Relaxed structures: P63/m Nb3Se4(10-10) on P63/m Nb3S4(10-10)

1 cell of Nb3Se4(10-10) on 1 of Nb3S4(10-10), with [0001] along [0001]; the film is strained by −2.4% and −4.7% in the plane and +2.9% along its normal. The learned potential PET-MAD placed the film on the substrate, for up to three pairs of terminations. DFT then relaxed up to 6 Å on each side of the interface, with the rest of the substrate held and the rest of the film rigid, and the same atoms of each slab alone.

The interface (24 Nb, 16 S and 16 Se atoms), relaxed in r2SCAN+rVV10:
56
Lattice="3.3848 0 0 0 9.5864 0 0 0 46.08" pbc="T T F"
S 2.54 1.791 6.606
S 0.848 4.769 6.883
S 0.848 8.278 7.101
Nb 2.542 6.546 7.522
Nb 0.848 1.137 8.229
Nb 2.536 3.453 8.392
Nb 0.847 7.574 9.522
S 2.539 5.769 9.783
S 2.537 9.514 9.774
S 0.844 2.796 10.06
Nb 0.846 0.68 11.607
S 0.846 7.823 12.065
S 2.539 1.763 13.02
Nb 2.539 8.906 13.478
S 2.539 6.722 14.928
S 0.846 0 15.31
S 0.846 3.691 15.406
Nb 2.539 1.927 15.637
Nb 0.846 6.038 16.568
Nb 2.539 8.312 16.835
Nb 0.846 2.839 17.722
S 2.539 1.085 17.986
S 2.539 4.774 18.096
S 0.846 7.631 18.486
Nb 0.846 5.456 19.948
S 0.846 2.983 20.343
S 2.539 6.62 21.356
Nb 2.538 4.072 21.732
Nb 0.846 6.2 23.319
Se 0.847 3.473 23.775
Se 2.539 7.477 24.774
Nb 2.539 4.88 25.136
Se 2.539 2.651 26.756
Se 0.847 5.545 27.148
Se 0.847 9.33 27.278
Nb 2.539 7.492 27.684
Nb 0.847 2.074 28.604
Nb 2.539 4.271 28.817
Nb 0.847 8.44 29.763
Se 2.54 6.594 30.139
Se 2.539 0.808 30.253
Se 0.846 3.675 30.674
Nb 0.846 1.425 32.263
Se 0.846 8.451 32.652
Se 2.538 2.695 33.736
Nb 2.539 0.133 34.126
Se 2.541 7.55 35.819
Se 0.848 0.837 36.113
Se 0.848 4.701 36.083
Nb 2.54 2.812 36.501
Nb 0.847 6.967 37.671
Nb 2.541 9.231 37.797
Nb 0.847 3.886 38.495
Se 2.541 2.07 39.068
Se 2.543 5.678 39.379
Se 0.848 8.644 39.626

The slab of P63/m Nb3S4(10-10) alone (12 Nb and 16 S atoms), relaxed in r2SCAN+rVV10:
28
Lattice="3.3848 0 0 0 9.5864 0 0 0 28.8" pbc="T T F"
S 2.54 1.791 6.887
S 0.848 4.769 7.164
S 0.848 8.278 7.381
Nb 2.542 6.546 7.802
Nb 0.848 1.137 8.51
Nb 2.536 3.453 8.673
Nb 0.847 7.574 9.803
S 2.539 5.769 10.064
S 2.537 9.514 10.055
S 0.844 2.796 10.341
Nb 0.846 0.68 11.888
S 0.846 7.823 12.346
S 2.539 1.763 13.301
Nb 2.539 8.906 13.759
S 2.539 6.722 15.209
S 0.846 0 15.591
S 0.846 3.691 15.686
Nb 2.539 1.927 15.917
Nb 0.846 6.043 16.842
Nb 2.539 8.332 17.105
Nb 0.846 2.853 18.019
S 2.539 1.096 18.275
S 2.539 4.786 18.364
S 0.846 7.646 18.752
Nb 0.846 5.488 20.271
S 0.846 2.989 20.697
S 2.539 6.569 21.734
Nb 2.539 4.222 21.962

The strained slab of P63/m Nb3Se4(10-10) alone (12 Nb and 16 Se atoms), relaxed in r2SCAN+rVV10:
28
Lattice="3.3848 0 0 0 9.5864 0 0 0 30.24" pbc="T T F"
Nb 0.846 5.877 7.009
Se 0.848 3.379 7.143
Se 2.538 7.256 8.335
Nb 2.54 4.615 8.681
Se 2.539 2.395 10.343
Se 0.847 5.287 10.749
Se 0.847 9.073 10.864
Nb 2.539 7.236 11.27
Nb 0.846 1.808 12.189
Nb 2.539 4.023 12.402
Nb 0.847 8.191 13.349
Se 2.54 6.345 13.724
Se 2.539 0.559 13.838
Se 0.846 3.427 14.259
Nb 0.846 1.177 15.848
Se 0.846 8.202 16.237
Se 2.538 2.446 17.321
Nb 2.539 9.471 17.712
Se 2.54 7.302 19.404
Se 0.848 0.588 19.699
Se 0.848 4.453 19.668
Nb 2.54 2.564 20.086
Nb 0.847 6.718 21.256
Nb 2.541 8.983 21.382
Nb 0.847 3.638 22.081
Se 2.541 1.821 22.653
Se 2.542 5.429 22.964
Se 0.848 8.395 23.212

The interface (24 Nb, 16 S and 16 Se atoms), relaxed in r2SCAN+rVV10:
56
Lattice="3.3848 0 0 0 9.5864 0 0 0 46.08" pbc="T T F"
Nb 0.849 5.405 6.617
S 0.851 3.073 6.836
S 2.539 6.633 7.893
Nb 2.545 4.138 8.312
S 2.54 1.959 9.774
S 0.846 4.811 10.175
S 0.847 8.518 10.286
Nb 2.54 6.75 10.515
Nb 0.849 1.276 11.426
Nb 2.539 3.545 11.684
Nb 0.846 7.66 12.616
S 2.539 5.895 12.848
S 2.539 0 12.943
S 0.846 2.865 13.325
Nb 0.846 0.68 14.775
S 0.846 7.823 15.233
S 2.539 1.763 16.188
Nb 2.539 8.906 16.646
S 2.538 6.728 18.106
S 0.846 0.006 18.478
S 0.846 3.717 18.552
Nb 2.538 1.951 18.791
Nb 0.845 6.051 19.749
Nb 2.538 8.343 20.004
Nb 0.846 2.878 20.888
S 2.538 1.119 21.138
S 2.538 4.804 21.286
S 0.845 7.661 21.647
Nb 0.845 5.507 23.146
Se 0.845 2.904 23.639
Se 2.537 6.784 24.627
Nb 2.538 4.211 25.048
Se 2.537 1.965 26.636
Se 0.845 4.858 27.037
Se 0.845 8.647 27.146
Nb 2.538 6.805 27.532
Nb 0.845 1.377 28.479
Nb 2.537 3.594 28.684
Nb 0.846 7.763 29.631
Se 2.538 5.916 30.006
Se 2.538 0.131 30.12
Se 0.844 2.998 30.541
Nb 0.844 0.748 32.13
Se 0.845 7.773 32.519
Se 2.537 2.017 33.603
Nb 2.537 9.042 33.994
Se 2.539 6.873 35.686
Se 0.847 0.159 35.981
Se 0.847 4.024 35.95
Nb 2.539 2.135 36.368
Nb 0.846 6.29 37.538
Nb 2.54 8.554 37.664
Nb 0.845 3.209 38.363
Se 2.539 1.393 38.935
Se 2.541 5 39.246
Se 0.847 7.967 39.494

The slab of P63/m Nb3S4(10-10) alone (12 Nb and 16 S atoms), relaxed in r2SCAN+rVV10:
28
Lattice="3.3848 0 0 0 9.5864 0 0 0 28.8" pbc="T T F"
Nb 0.849 5.405 6.888
S 0.851 3.073 7.106
S 2.539 6.633 8.163
Nb 2.545 4.138 8.583
S 2.54 1.959 10.045
S 0.846 4.811 10.445
S 0.847 8.518 10.556
Nb 2.54 6.75 10.786
Nb 0.849 1.276 11.696
Nb 2.539 3.545 11.954
Nb 0.846 7.66 12.887
S 2.539 5.895 13.118
S 2.539 0 13.213
S 0.846 2.865 13.595
Nb 0.846 0.68 15.045
S 0.846 7.823 15.503
S 2.539 1.763 16.458
Nb 2.539 8.906 16.916
S 2.539 6.795 18.47
S 0.846 3.8 18.719
S 0.846 0.08 18.753
Nb 2.539 2.023 19.03
Nb 0.846 6.074 20.111
Nb 2.539 8.478 20.279
Nb 0.846 3.043 21.033
S 2.539 1.302 21.452
S 2.539 4.827 21.647
S 0.846 7.773 21.889

The interface (24 Nb, 16 S and 16 Se atoms), relaxed in r2SCAN+rVV10:
56
Lattice="3.3848 0 0 0 9.5864 0 0 0 46.08" pbc="T T F"
S 2.54 1.791 6.64
S 0.848 4.769 6.917
S 0.848 8.278 7.134
Nb 2.542 6.546 7.555
Nb 0.848 1.137 8.263
Nb 2.536 3.453 8.426
Nb 0.847 7.574 9.556
S 2.539 5.769 9.816
S 2.537 9.514 9.808
S 0.844 2.796 10.094
Nb 0.846 0.68 11.641
S 0.846 7.823 12.099
S 2.539 1.763 13.053
Nb 2.539 8.906 13.512
S 2.539 6.722 14.962
S 0.846 0 15.343
S 0.846 3.691 15.439
Nb 2.539 1.927 15.67
Nb 0.846 6.042 16.605
Nb 2.539 8.334 16.858
Nb 0.846 2.853 17.775
S 2.538 1.093 18.017
S 2.538 4.794 18.121
S 0.846 7.653 18.505
Nb 0.846 5.465 19.982
S 0.845 2.993 20.37
S 2.538 6.521 21.44
Nb 2.538 4.072 21.763
Se 2.537 1.8 23.315
Se 0.845 4.693 23.75
Se 0.845 8.494 23.797
Nb 2.538 6.649 24.181
Nb 0.845 1.211 25.159
Nb 2.537 3.431 25.371
Nb 0.845 7.603 26.275
Se 2.537 5.763 26.673
Se 2.537 9.538 26.794
Se 0.845 2.842 27.215
Nb 0.845 0.591 28.797
Se 0.845 7.616 29.186
Se 2.537 1.86 30.27
Nb 2.538 8.885 30.661
Se 2.54 6.633 32.254
Se 0.846 9.505 32.669
Se 0.846 3.716 32.788
Nb 2.539 1.87 33.165
Nb 0.847 6.043 34.11
Nb 2.539 8.248 34.311
Nb 0.846 2.828 35.251
Se 2.539 0.978 35.624
Se 2.54 4.784 35.757
Se 0.844 7.663 36.166
Nb 0.849 5.426 37.774
Se 0.849 2.801 38.131
Se 2.54 6.673 39.323
Nb 2.542 4.189 39.477

The strained slab of P63/m Nb3Se4(10-10) alone (12 Nb and 16 Se atoms), relaxed in r2SCAN+rVV10:
28
Lattice="3.3848 0 0 0 9.5864 0 0 0 30.24" pbc="T T F"
Se 2.535 1.692 7.015
Se 0.843 4.619 7.259
Se 0.843 8.235 7.551
Nb 2.535 6.417 8.126
Nb 0.843 1.035 8.849
Nb 2.535 3.377 8.948
Nb 0.842 7.47 10.12
Se 2.535 9.441 10.53
Se 2.535 5.602 10.579
Se 0.842 2.732 10.809
Nb 0.842 0.585 12.531
Se 0.842 7.611 12.92
Se 2.534 1.855 14.003
Nb 2.534 8.88 14.394
Se 2.537 6.628 15.988
Se 0.843 9.499 16.403
Se 0.842 3.711 16.521
Nb 2.535 1.865 16.898
Nb 0.844 6.037 17.843
Nb 2.535 8.243 18.044
Nb 0.843 2.823 18.985
Se 2.536 0.973 19.358
Se 2.537 4.779 19.49
Se 0.84 7.658 19.9
Nb 0.846 5.421 21.508
Se 0.846 2.796 21.865
Se 2.537 6.667 23.057
Nb 2.538 4.183 23.21
